Relaxed structures: R-3m PdCoO2(01-12) on R-3 ScCl3(0001)

4 cells of PdCoO2(01-12) on 2 of ScCl3(0001), with [01-1-1] along [1-210]; the film is strained by +3.5% and −2.4% in the plane and −0.4% along its normal. The learned potential PET-MAD placed the film on the substrate, for up to three pairs of terminations. DFT then relaxed up to 6 Å on each side of the interface, with the rest of the substrate held and the rest of the film rigid, and the same atoms of each slab alone.

The strained slab of R-3m PdCoO2(01-12) alone (20 Co, 40 O and 20 Pd atoms), relaxed in r2SCAN+rVV10:
80
Lattice="6.3481 0 0 0 10.9953 0 0 0 24" pbc="T T F"
O 0.586 2.287 6.883
O 0.586 5.036 6.883
O 0.586 7.785 6.883
O 0.586 10.533 6.883
Co 1.687 0.912 7.383
Pd 5.01 2.287 7.393
Co 1.687 3.661 7.383
Pd 5.01 5.036 7.393
Co 1.687 6.41 7.383
Pd 5.009 7.784 7.393
Co 1.687 9.159 7.383
Pd 5.01 10.533 7.393
O 2.973 2.287 7.794
O 2.973 5.036 7.794
O 2.973 7.785 7.794
O 2.973 10.533 7.794
O 1.361 0.913 9.192
O 1.361 3.662 9.192
O 1.361 6.411 9.192
O 1.361 9.159 9.192
Pd 5.735 0.913 9.679
Co 2.569 2.288 9.653
Pd 5.735 3.662 9.679
Co 2.569 5.036 9.653
Pd 5.735 6.41 9.679
Co 2.569 7.785 9.653
Pd 5.735 9.159 9.679
Co 2.569 10.534 9.653
O 3.771 0.913 10.157
O 3.771 3.662 10.157
O 3.771 6.411 10.157
O 3.771 9.16 10.157
O 2.131 2.288 11.503
O 2.131 5.037 11.503
O 2.131 7.785 11.503
O 2.131 10.534 11.503
Co 3.33 0.914 12
Pd 0.157 2.285 11.998
Co 3.33 3.663 12
Pd 0.157 5.034 11.998
Co 3.33 6.412 12
Pd 0.157 7.783 11.998
Co 3.33 9.161 12
Pd 0.157 10.532 11.998
O 4.528 2.287 12.507
O 4.528 5.036 12.507
O 4.528 7.785 12.507
O 4.528 10.534 12.507
O 2.885 0.913 13.838
O 2.885 3.661 13.838
O 2.885 6.41 13.838
O 2.885 9.159 13.838
Pd 0.919 0.913 14.31
Co 4.083 2.286 14.349
Pd 0.919 3.662 14.31
Co 4.083 5.035 14.349
Pd 0.919 6.411 14.31
Co 4.083 7.784 14.349
Pd 0.919 9.16 14.31
Co 4.083 10.533 14.349
O 5.287 0.912 14.818
O 5.287 3.661 14.818
O 5.287 6.409 14.818
O 5.287 9.158 14.818
O 3.688 2.284 16.233
O 3.688 5.033 16.233
O 3.688 7.782 16.233
O 3.688 10.53 16.233
Co 4.976 0.91 16.624
Pd 1.649 2.287 16.609
Co 4.976 3.659 16.624
Pd 1.649 5.036 16.609
Co 4.976 6.407 16.624
Pd 1.649 7.785 16.609
Co 4.976 9.156 16.624
Pd 1.649 10.534 16.609
O 6.071 2.284 17.129
O 6.071 5.032 17.129
O 6.071 7.781 17.129
O 6.071 10.53 17.129
